Relaxed structures from a DFT study of one Y atom on free-standing graphene with a six-atom hole (one ring)

They can include metastable forms and reference structures, such as a clean host or a free molecule. Learned potentials proposed many of the starting structures, and made any amorphous part.

A slab (C66Y), relaxed in r2SCAN+rVV10:
67
Lattice="14.7285 0 0 -7.3642 12.7552 0 0 0 14" pbc="T T F"
Y -0.001 -0.001 6.991
C 3.643 0.716 7.003
C 6.128 0.708 7.013
C 8.599 0.707 7.012
C 11.086 0.714 7.002
C 2.408 1.392 6.997
C 4.89 1.417 7.01
C 7.361 1.413 7.018
C 9.835 1.417 7.013
C 12.32 1.389 7.003
C 0 2.783 6.994
C 2.442 2.799 6.996
C 4.902 2.83 7.01
C 7.364 2.834 7.022
C 9.825 2.829 7.02
C 12.288 2.795 7.007
C -1.203 3.515 7.001
C 1.202 3.515 6.992
C 3.671 3.528 7.001
C 6.134 3.543 7.017
C 8.591 3.542 7.024
C 11.054 3.527 7.016
C -1.219 4.944 7.001
C 1.218 4.944 6.99
C 3.678 4.955 6.995
C 6.137 4.959 7.01
C 8.591 4.958 7.02
C 11.051 4.953 7.015
C -2.452 5.662 7.007
C -0.002 5.661 6.993
C 2.45 5.663 6.988
C 4.904 5.671 6.997
C 7.362 5.669 7.012
C 9.82 5.671 7.016
C -2.459 7.083 7.004
C 0 7.085 6.992
C 2.457 7.084 6.984
C 4.911 7.091 6.987
C 7.364 7.093 7
C 9.814 7.092 7.008
C -3.689 7.801 7.005
C -1.229 7.796 6.998
C 1.225 7.795 6.986
C 3.684 7.8 6.98
C 6.144 7.81 6.988
C 8.581 7.81 7.001
C -3.693 9.227 7.001
C -1.23 9.212 6.998
C 1.227 9.211 6.987
C 3.69 9.227 6.977
C 6.16 9.24 6.98
C 8.565 9.24 6.993
C -2.464 9.925 7.001
C -0.003 9.92 6.995
C 2.459 9.925 6.983
C -4.927 9.959 6.997
C 4.92 9.955 6.976
C 7.362 9.972 6.984
C -2.474 11.338 7.003
C 0 11.341 7.001
C 2.471 11.337 6.99
C -4.959 11.365 6.997
C 4.953 11.362 6.981
C -3.725 12.04 7.001
C -1.238 12.047 7.006
C 1.233 12.046 7.001
C 3.718 12.038 6.99
